Relaxed surfaces of Sn2Bi2Te5 (P-3m1)

Miller indices refer to the conventional cell with roughly a = 4.4 Å, c = 17.5 Å. A slab's termination, or an adsorbate's site, needn't be the most stable one. Unless it was free, the lattice is the bulk crystal's, which may come from another functional.

A (0001) slab (2 Bi, 2 Sn and 5 Te atoms), relaxed in r2SCAN+rVV10:
9
Lattice="4.3993 0 0 -2.1997 3.8099 0 0 0 29.6896" pbc="T T F"
Te 2.2 1.27 7.198
Sn 0 0 8.725
Te 0 2.54 11.076
Bi 2.2 1.27 12.803
Te 0 0 14.845
Bi 0 2.54 16.887
Te 2.2 1.27 18.614
Sn 0 0 20.964
Te 0 2.54 22.492

A (01-16) slab (10 Bi, 10 Sn and 25 Te atoms), relaxed in r2SCAN+rVV10:
45
Lattice="4.3993 0 0 0 29.2206 0 0 0 29.5384" pbc="T T F"
Te 2.2 5.795 7.562
Sn 0 3.897 8.037
Te 2.2 1.152 8.673
Bi 0 28.317 9.154
Te 0 8.751 9.732
Te 2.2 26.05 9.898
Sn 2.2 6.871 10.303
Bi 0 23.699 10.899
Te 0 4.309 11.036
Te 2.2 21.703 11.313
Bi 2.2 2.238 11.554
Te 2.2 11.649 12.008
Te 0 29.133 12.19
Sn 0 9.743 12.486
Sn 0 19.591 12.737
Bi 2.2 26.854 12.822
Te 2.2 17.636 13.394
Te 2.2 7.348 13.648
Te 0 24.846 13.641
Bi 0 5.329 14.245
Te 0 14.494 14.167
Sn 2.2 22.566 14.737
Te 2.2 2.981 14.769
Sn 2.2 12.616 14.801
Bi 0 0.632 15.293
Te 0 20.687 15.371
Te 0 10.335 15.897
Te 2.2 27.834 15.89
Te 2.2 17.546 16.145
Bi 2.2 8.328 16.716
Sn 0 15.591 16.801
Sn 0 25.439 17.052
Te 0 6.049 17.348
Te 2.2 23.533 17.53
Bi 2.2 3.724 17.984
Te 2.2 13.479 18.225
Te 0 1.652 18.503
Bi 0 11.483 18.64
Sn 2.2 28.311 19.235
Te 2.2 9.132 19.64
Te 0 26.431 19.806
Bi 0 6.864 20.384
Te 2.2 4.809 20.865
Sn 0 2.064 21.502
Te 2.2 0.166 21.977

A (10-12) slab (10 Bi, 10 Sn and 25 Te atoms), relaxed in r2SCAN+rVV10:
45
Lattice="4.3993 0 0 0 19.732 0 0 0 36.1042" pbc="T T F"
Te 2.2 12.851 7.094
Bi 0 13.863 8.72
Te 2.2 7.436 10.521
Te 0 11.521 10.588
Sn 0 4.817 11.039
Te 2.2 15.474 10.952
Te 2.2 2.861 11.317
Sn 0 8.426 12.159
Bi 2.2 12.711 12.325
Bi 0 16.606 12.892
Sn 2.2 0.923 13.479
Te 0 5.921 13.851
Te 2.2 10.05 14.155
Te 0 14.072 14.456
Te 2.2 17.718 14.869
Te 0 1.97 15.142
Sn 2.2 6.786 15.656
Bi 0 11.036 16.023
Bi 2.2 15.226 16.547
Sn 0 19.335 16.963
Te 2.2 4.402 17.392
Te 0 8.464 17.673
Te 2.2 12.376 18.052
Te 0 16.287 18.432
Te 2.2 0.617 18.712
Sn 0 5.417 19.141
Bi 2.2 9.525 19.557
Bi 0 13.715 20.081
Sn 2.2 17.965 20.448
Te 0 3.05 20.962
Te 2.2 7.034 21.236
Te 0 10.679 21.648
Te 2.2 14.701 21.949
Te 0 18.83 22.253
Sn 2.2 4.096 22.625
Bi 0 8.145 23.213
Bi 2.2 12.04 23.78
Sn 0 16.326 23.945
Te 2.2 2.159 24.787
Sn 0 0.202 25.065
Te 2.2 9.278 25.152
Te 0 13.23 25.516
Te 2.2 17.316 25.584
Bi 0 10.888 27.384
Te 2.2 11.9 29.01

A (01-15) slab (8 Bi, 8 Sn and 20 Te atoms), relaxed in r2SCAN+rVV10:
36
Lattice="4.3993 0 0 -2.1997 26.3472 0 0 0 26.3486" pbc="T T F"
Te 2.199 6.143 7.441
Sn -0.001 4.218 7.885
Te 2.199 1.517 8.321
Bi 2.199 25.813 8.613
Te -0.001 23.443 9.18
Te -0.001 8.924 9.931
Bi 2.199 20.988 9.895
Te -0.001 18.971 10.125
Sn 2.199 6.999 10.232
Te -0.001 4.437 10.906
Bi 2.199 2.34 11.332
Sn 2.199 16.692 11.304
Te 2.199 26.303 11.721
Te -0.001 14.701 11.805
Bi -0.001 23.989 12.082
Te 2.2 11.529 12.335
Te 2.199 21.896 12.731
Sn 0 9.607 12.822
Sn 0 19.495 13.527
Te 2.2 7.205 13.617
Te 2.2 17.573 14.014
Bi 0.001 5.113 14.266
Te 0.001 14.401 14.543
Te 2.2 2.799 14.628
Bi 0.001 0.415 15.016
Sn 2.2 12.41 15.045
Te 0.001 24.665 15.442
Sn 2.2 22.103 16.116
Te 0.001 10.131 16.224
Te 0.001 20.178 16.418
Bi 2.201 8.114 16.453
Te 0.001 5.659 17.169
Bi 2.201 3.289 17.736
Te 0.001 1.238 18.028
Sn 0.001 24.884 18.464
Te 2.201 22.958 18.908

A (01-14) slab (8 Bi, 8 Sn and 20 Te atoms), relaxed in r2SCAN+rVV10:
36
Lattice="4.3993 0 0 0 23.7389 0 0 0 25.2106" pbc="T T F"
Te 2.2 6.765 7.653
Sn 0 4.79 7.766
Te 2.2 1.97 7.857
Bi 0 23.569 7.908
Te 2.2 21.205 8.07
Te 2.2 16.462 8.416
Bi 0 18.459 8.399
Te 2.2 12.089 9.193
Sn 0 13.912 9.244
Te 0 9.22 10.415
Sn 2.2 7.276 10.521
Te 0 4.543 10.761
Bi 2.2 2.385 10.87
Bi 2.2 21.256 11.001
Te 0 23.683 10.977
Te 0 19.081 11.312
Sn 2.2 16.501 11.851
Te 0 14.554 12.075
Te 2.2 11.631 13.135
Sn 0 9.684 13.359
Te 2.2 7.104 13.898
Te 2.2 2.501 14.234
Bi 0 4.929 14.209
Bi 0 0.061 14.34
Te 2.2 21.642 14.45
Sn 0 18.909 14.69
Te 2.2 16.965 14.795
Sn 2.2 12.273 15.967
Te 0 14.096 16.017
Bi 2.2 7.725 16.812
Te 0 9.722 16.794
Te 0 4.98 17.141
Bi 2.2 2.616 17.302
Te 0 0.476 17.353
Sn 2.2 21.395 17.445
Te 0 19.42 17.557

A (12-32) slab (16 Bi, 16 Sn and 40 Te atoms), relaxed in r2SCAN+rVV10:
72
Lattice="11.6395 0 0 3.3256 18.4278 0 0 0 25.8289" pbc="T T F"
Te 12.293 10.749 7.487
Te 5.74 14.719 7.536
Sn 2.912 12.397 7.759
Te 7.566 0.026 7.919
Bi 8.089 16.454 7.872
Bi 10.067 2.367 8.122
Te 0.962 3.901 8.203
Sn 3.638 6.312 8.748
Te 8.184 11.066 8.665
Te 13.154 14.928 8.693
Te 5.987 7.863 8.797
Sn 10.617 12.495 8.967
Bi 4.028 16.482 9.065
Te 3.381 0.242 9.179
Bi 6.018 2.13 9.442
Te 8.383 4.131 9.681
Sn 10.993 6.521 9.978
Te 1.826 8.143 10.17
Te 4.086 11.262 10.175
Sn 6.578 12.849 10.175
Te 9.079 15.218 10.426
Bi 11.641 17.018 10.376
Te 10.782 0.725 10.636
Bi 1.694 2.918 10.81
Te 4.289 4.452 11.072
Sn 6.774 6.89 11.338
Te 9.289 8.429 11.499
Te 11.547 11.507 11.579
Sn 2.382 13.11 11.727
Te 4.874 15.476 11.797
Bi 7.366 17.241 11.938
Te 6.65 0.91 12.096
Bi 9.254 2.861 12.417
Te 11.658 4.845 12.429
Sn 2.653 7.103 12.762
Te 7.36 11.79 12.849
Te 5.11 8.663 12.98
Sn 9.818 13.351 13.067
Te 12.452 15.608 13.4
Bi 3.217 17.593 13.412
Te 2.495 1.116 13.733
Bi 5.105 3.212 13.891
Te 7.597 4.978 14.032
Sn 10.088 7.344 14.102
Te 12.563 8.946 14.25
Te 3.181 12.024 14.33
Sn 5.697 13.563 14.491
Te 8.181 16.001 14.757
Bi 10.777 17.536 15.018
Te 10.003 1.3 15.193
Te 3.392 5.235 15.403
Bi 0.829 3.435 15.453
Sn 5.893 7.604 15.654
Te 8.385 9.191 15.654
Te 10.645 12.31 15.659
Sn 13.117 13.932 15.851
Te 4.088 16.322 16.148
Bi 6.452 18.323 16.387
Te 5.764 1.784 16.65
Bi 8.443 3.971 16.764
Sn 1.854 7.958 16.862
Te 6.484 12.591 17.032
Te 10.956 5.525 17.136
Sn 8.833 14.141 17.081
Te 4.287 9.387 17.164
Te 11.509 16.552 17.626
Bi 14.044 18.086 17.707
Te 1.579 1.999 17.91
Bi 4.382 4 17.957
Sn 9.559 8.056 18.07
Te 6.731 5.735 18.293
Te 11.818 9.705 18.341

A (01-12) slab (6 Bi, 6 Sn and 15 Te atoms), relaxed in r2SCAN+rVV10 with the first 11 atoms held:
27
Lattice="4.3993 0 0 0 19.732 0 0 0 24.7292" pbc="T T F"
Sn 2.2 12.652 10.47
Te 0 15.286 10.744
Bi 2.2 17.369 11.249
Te 0 0 11.637
Bi 2.2 2.363 12.024
Te 0 4.446 12.529
Sn 2.2 7.08 12.803
Te 0 8.986 13.382
Te 2.2 12.217 13.406
Sn 0 14.123 13.985
Te 2.2 16.758 14.259
Te 2.2 13.618 7.549
Bi 0 15.614 7.774
Te 2.2 18.132 8.295
Bi 0 0.683 8.604
Te 2.2 2.814 8.987
Sn 0 5.427 9.566
Te 2.2 7.364 9.901
Te 0 10.914 9.905
Bi 0 19.005 14.77
Te 2.2 1.506 15.066
Bi 0 4.082 15.623
Te 2.2 6.017 16.015
Sn 0 8.899 16.252
Te 2.2 10.831 16.309
Te 0 14.064 16.911
Sn 2.2 16.036 17.11

A (10-10) slab (6 Bi, 6 Sn and 15 Te atoms), relaxed in r2SCAN+rVV10 with the first 9 atoms held:
27
Lattice="4.3993 0 0 0 18.2014 0 0 0 27.1597" pbc="T T F"
Te 2.2 3.756 12.31
Te 2.2 10.587 12.31
Bi 2.2 16.171 12.31
Te 0 0 13.58
Sn 0 6.08 13.58
Sn 0 12.121 13.58
Bi 2.2 2.03 14.85
Te 2.2 7.615 14.85
Te 2.2 14.445 14.85
Te 2.2 14.228 7.367
Te 0 10.605 8.518
Bi 0 15.841 8.488
Sn 2.2 12.005 9.677
Te 2.2 18.115 9.923
Sn 2.2 5.651 10.009
Bi 0 1.866 11.022
Te 0 7.386 10.971
Te 0 14.357 11.112
Te 0 3.844 16.048
Bi 0 16.335 16.137
Te 0 10.815 16.189
Te 2.2 0.086 17.236
Sn 2.2 12.551 17.151
Sn 2.2 6.197 17.482
Te 0 7.596 18.642
Bi 0 2.36 18.672
Te 2.2 3.974 19.792

A (01-11) slab (6 Bi, 6 Sn and 15 Te atoms), relaxed in r2SCAN+rVV10 with the first 11 atoms held:
27
Lattice="4.3993 0 0 -2.1997 18.5958 0 0 0 25.3512" pbc="T T F"
Te 0 4.197 10.663
Te 0 15.18 10.959
Sn 2.2 6.732 11.43
Bi 2.2 17.129 11.849
Te 0 8.494 12.359
Te 2.2 0.781 12.676
Te 2.2 11.663 12.993
Bi 0 3.028 13.503
Sn 0 13.425 13.921
Te 2.2 4.977 14.392
Te 2.2 15.96 14.688
Te 2.199 14.26 7.311
Sn 0 5.557 8.032
Bi 0 16.058 8.088
Te 2.2 7.452 8.605
Te 2.2 18.55 9.113
Te 0 10.91 9.316
Bi 2.2 2.081 9.787
Sn 2.2 12.542 10.151
Sn 0 7.615 15.2
Bi 0 18.076 15.564
Te 2.199 9.247 16.035
Te 0 1.607 16.239
Te 0 12.705 16.746
Bi 2.2 4.099 17.263
Sn 2.2 14.599 17.319
Te 0 5.897 18.04

A (11-24) slab (24 Bi, 24 Sn and 60 Te atoms), relaxed in r2SCAN+rVV10:
108
Lattice="15.2396 0 0 0 20.2165 0 0 0 26.3424" pbc="T T F"
Te 15.198 0.138 7.214
Te 6.235 15.915 7.541
Te 13.795 16.111 7.531
Te 4.911 11.551 8.031
Sn 4.088 6.16 8.119
Te 12.455 11.636 8.076
Bi 2.452 1.825 8.167
Sn 11.599 6.261 8.167
Bi 8.743 17.204 8.218
Bi 10.194 2.238 8.296
Bi 0.854 17.736 8.318
Te 5.156 3.375 8.647
Te 6.428 7.65 8.602
Te 13.995 7.679 8.617
Te 12.768 3.495 8.715
Sn 7.264 12.875 8.836
Sn 14.84 12.949 8.813
Te 11.264 19.738 8.989
Te 3.789 19.565 9.068
Te 2.511 14.919 9.465
Te 10.035 14.965 9.544
Bi 13.984 0.865 9.924
Sn 0.058 5.49 9.861
Sn 7.744 5.464 9.855
Te 8.8 10.468 9.931
Te 1.097 10.557 9.921
Bi 6.382 1.088 10.091
Bi 5.045 16.343 10.174
Bi 12.584 16.471 10.16
Sn 3.654 11.891 10.548
Te 2.62 6.805 10.571
Sn 11.292 11.835 10.637
Te 10.246 6.831 10.7
Te 1.285 2.401 10.823
Te 8.967 2.518 10.966
Te 7.685 18.271 10.973
Te 15.208 18.33 11.098
Te 13.9 14.018 11.522
Te 6.31 13.944 11.556
Sn 3.922 4.439 11.786
Te 4.964 9.509 11.806
Sn 11.545 4.501 11.927
Te 12.609 9.538 11.918
Bi 2.69 20.047 11.887
Bi 10.319 20.094 11.888
Bi 1.341 15.47 12.118
Te 6.444 5.868 12.449
Bi 8.747 15.721 12.399
Te 14.094 5.874 12.507
Sn 7.487 10.832 12.483
Sn 15.12 10.92 12.531
Te 5.188 1.41 12.789
Te 12.758 1.442 12.794
Te 3.797 17.348 13.168
Te 11.443 17.341 13.175
Te 2.482 13.031 13.548
Te 10.052 13.062 13.553
Sn 0.12 3.553 13.811
Te 1.146 8.599 13.835
Sn 7.753 3.64 13.859
Te 8.796 8.605 13.894
Bi 6.493 18.968 13.943
Bi 13.898 19.219 14.224
Te 2.631 4.935 14.425
Sn 3.695 9.972 14.416
Te 10.276 4.963 14.537
Bi 4.921 14.595 14.455
Bi 12.55 14.642 14.455
Sn 11.317 10.034 14.557
Te 1.34 0.455 14.82
Te 8.93 0.529 14.786
Te 0.032 16.359 15.244
Te 6.272 11.955 15.377
Te 7.555 16.418 15.369
Te 13.954 12.071 15.52
Te 4.993 7.642 15.642
Sn 3.947 2.638 15.706
Sn 11.586 2.581 15.795
Te 12.62 7.667 15.772
Bi 2.655 18.218 16.183
Bi 10.194 18.346 16.169
Bi 8.858 13.385 16.252
Te 14.143 3.915 16.421
Te 6.44 4.004 16.411
Bi 1.255 13.608 16.418
Sn 7.496 9.008 16.488
Sn 15.182 8.983 16.481
Te 5.205 19.724 16.798
Te 12.729 19.769 16.877
Te 11.45 15.124 17.275
Te 3.976 14.951 17.354
Sn 0.4 1.524 17.529
Sn 7.976 1.597 17.506
Te 2.472 10.978 17.627
Te 1.244 6.794 17.726
Te 8.812 6.822 17.741
Te 10.084 11.097 17.696
Bi 5.045 12.235 18.047
Bi 14.386 16.953 18.024
Bi 6.496 17.485 18.124
Sn 3.641 8.211 18.175
Sn 11.151 8.313 18.224
Bi 12.787 12.647 18.175
Te 2.785 2.836 18.267
Te 10.329 2.922 18.311
Te 1.445 18.578 18.812
Te 9.005 18.774 18.801
Te 0.042 14.334 19.129

A (11-23) slab (24 Bi, 24 Sn and 60 Te atoms), relaxed in r2SCAN+rVV10:
108
Lattice="15.2396 0 0 3.8099 19.3607 0 0 0 26.8676" pbc="T T F"
Te 15.19 0.153 7.215
Sn 4.059 6.22 7.531
Sn 11.582 6.301 7.548
Te 6.387 7.758 7.861
Te 13.97 7.763 7.851
Bi 2.445 1.933 8.003
Te 10.048 15.13 7.967
Te 17.61 15.311 7.951
Bi 10.2 2.324 8.08
Te 5.151 3.507 8.317
Te 12.775 3.616 8.361
Bi 12.558 16.477 8.518
Bi 4.663 17.018 8.572
Te 8.757 10.814 8.883
Te 16.301 10.892 8.91
Te 15.076 19.064 9.043
Te 7.592 18.911 9.135
Sn 7.726 5.721 9.322
Sn 15.3 5.737 9.33
Sn 3.431 12.299 9.536
Sn 11.091 12.244 9.56
Bi 13.983 1.134 9.842
Te 2.61 7.128 9.909
Bi 6.373 1.378 9.983
Te 10.242 7.153 10.004
Te 6.32 14.334 9.974
Te 13.844 14.38 10.067
Bi 8.855 15.822 10.542
Bi 16.399 15.935 10.528
Te 1.28 2.758 10.595
Te 8.961 2.888 10.71
Te 4.932 10.028 10.864
Te 12.616 9.954 10.88
Te 11.495 17.809 11.152
Sn 3.918 4.884 11.32
Sn 7.484 11.433 11.346
Te 3.776 17.875 11.282
Sn 11.545 4.942 11.425
Sn 15.117 11.375 11.426
Bi 2.683 0.308 11.896
Bi 10.311 0.362 11.895
Te 6.436 6.367 11.878
Te 14.083 6.377 11.92
Te 17.712 13.629 12.123
Te 10.121 13.574 12.159
Te 5.179 1.969 12.634
Te 12.747 2.01 12.637
Bi 5.159 15.133 12.567
Bi 12.56 15.421 12.829
Te 8.784 9.226 12.889
Te 16.426 9.243 12.965
Sn 15.337 4.196 13.447
Sn 11.324 10.595 13.393
Sn 3.713 10.666 13.42
Te 7.607 17.109 13.43
Te 15.253 17.114 13.438
Sn 7.726 4.267 13.475
Te 2.623 5.619 13.903
Te 10.266 5.636 13.979
Bi 10.3 18.802 14.039
Te 6.302 12.852 14.231
Te 13.871 12.893 14.234
Bi 17.701 19.09 14.301
Te 1.337 1.233 14.745
Te 8.928 1.288 14.708
Te 4.967 8.485 14.947
Te 12.614 8.496 14.99
Bi 8.738 14.5 14.973
Bi 16.366 14.554 14.972
Sn 3.933 3.487 15.441
Sn 7.504 9.921 15.443
Sn 11.566 3.429 15.522
Sn 15.132 9.978 15.548
Te 3.844 16.348 15.586
Te 11.364 16.414 15.716
Te 14.117 4.834 16.003
Te 6.433 4.908 15.988
Te 10.089 11.975 16.157
Te 2.53 12.104 16.273
Bi 6.46 18.288 16.34
Bi 14.004 18.401 16.326
Te 5.206 0.483 16.801
Te 12.729 0.528 16.893
Te 8.808 7.71 16.863
Bi 12.677 13.484 16.884
Te 16.439 7.734 16.958
Bi 5.066 13.728 17.026
Sn 7.959 2.618 17.308
Sn 15.619 2.564 17.332
Sn 3.749 9.125 17.538
Sn 11.323 9.141 17.545
Te 15.267 15.311 17.733
Te 7.783 15.159 17.825
Te 2.748 3.97 17.958
Te 10.292 4.049 17.985
Bi 18.196 17.205 18.295
Bi 10.302 17.746 18.35
Te 6.275 11.246 18.506
Te 13.898 11.355 18.551
Bi 8.85 12.538 18.788
Bi 16.604 12.93 18.864
Te 5.25 18.912 18.917
Te 12.811 19.093 18.901
Te 5.079 7.099 19.016
Te 12.662 7.105 19.007
Sn 7.468 8.561 19.319
Sn 14.991 8.643 19.337
Te 3.86 14.709 19.652
